Relaxed point defects in BaNiO3 (P63/mmc)

Each is one defect in a periodic cell, named by the atoms that it adds and removes. Nearby atoms may have rearranged, and its site needn't be the most stable one. Unless it was free, the lattice is the bulk crystal's, which may come from another functional.

One O vacancy (Ba16Ni16O47), relaxed in r2SCAN:
79
Lattice="-2.8249 4.8928 -9.5584 0 0 -19.1168 -5.6497 -9.7856 0" pbc="T T T"
Ni -5.661 -0.027 -26.285
Ni -2.826 4.828 -26.328
O -7.239 -4.15 -25.167
O -5.652 -1.442 -25.069
O -4.413 0.711 -25.106
O -2.828 3.412 -24.986
O -7.231 -5.553 -22.717
Ba -5.645 -3.236 -22.72
O -4.402 -0.698 -22.701
Ba -2.831 1.671 -22.718
Ba -5.658 -6.497 -20.476
O -2.824 3.469 -20.353
O -7.23 -4.167 -20.311
O -4.07 -4.181 -20.309
Ba -2.809 -1.62 -20.317
O -5.648 -1.429 -20.321
O -4.406 0.722 -20.305
O -1.238 0.742 -20.233
Ni -5.649 -0.007 -19.118
Ni -2.815 4.873 -19.122
O -7.222 -5.66 -17.922
O -4.081 -5.663 -17.922
O -2.84 -3.493 -17.922
Ba -5.649 -3.296 -17.922
O -1.246 -0.757 -17.922
O -4.408 -0.728 -17.922
Ba -2.862 1.602 -17.922
Ni -5.649 -0.007 -16.726
Ni -2.815 4.873 -16.722
O -1.238 0.742 -15.611
O -7.23 -4.167 -15.533
O -4.07 -4.181 -15.535
Ba -2.809 -1.62 -15.527
O -5.648 -1.429 -15.522
O -4.406 0.722 -15.539
O -2.824 3.469 -15.491
Ba -5.658 -6.497 -15.368
Ni -5.654 -9.747 -14.372
Ni -2.823 -4.882 -14.338
O -5.652 -8.295 -13.159
O -1.25 -0.658 -13.158
O -7.231 -5.553 -13.127
O -4.067 -5.592 -13.14
O -2.823 -3.44 -13.144
Ba -5.645 -3.236 -13.124
O -4.402 -0.698 -13.143
Ba -2.831 1.671 -13.126
Ni -5.653 -9.747 -11.964
Ni -2.821 -4.88 -11.947
O -2.828 3.412 -10.858
Ba -2.819 -1.62 -10.774
O -5.652 -1.442 -10.775
Ba -5.667 -6.515 -10.743
O -4.066 -4.169 -10.748
O -7.239 -4.15 -10.677
O -4.413 0.711 -10.738
O -1.238 0.724 -10.74
Ni -5.661 -0.027 -9.558
Ni -2.826 4.828 -9.516
O -5.636 -8.383 -8.364
O -7.23 -5.651 -8.364
O -4.066 -5.621 -8.364
O -2.824 -3.463 -8.364
Ba -5.612 -3.288 -8.364
O -4.417 -0.749 -8.364
O -1.232 -0.746 -8.364
Ba -2.827 1.609 -8.364
Ba -5.667 -6.515 -5.984
O -4.066 -4.169 -5.979
Ba -2.819 -1.62 -5.953
O -1.238 0.724 -5.987
Ni -5.653 -9.747 -4.763
Ni -2.821 -4.88 -4.78
O -5.652 -8.295 -3.568
O -4.067 -5.592 -3.587
O -2.823 -3.44 -3.583
O -1.25 -0.658 -3.569
Ni -5.654 -9.747 -2.355
Ni -2.823 -4.882 -2.39
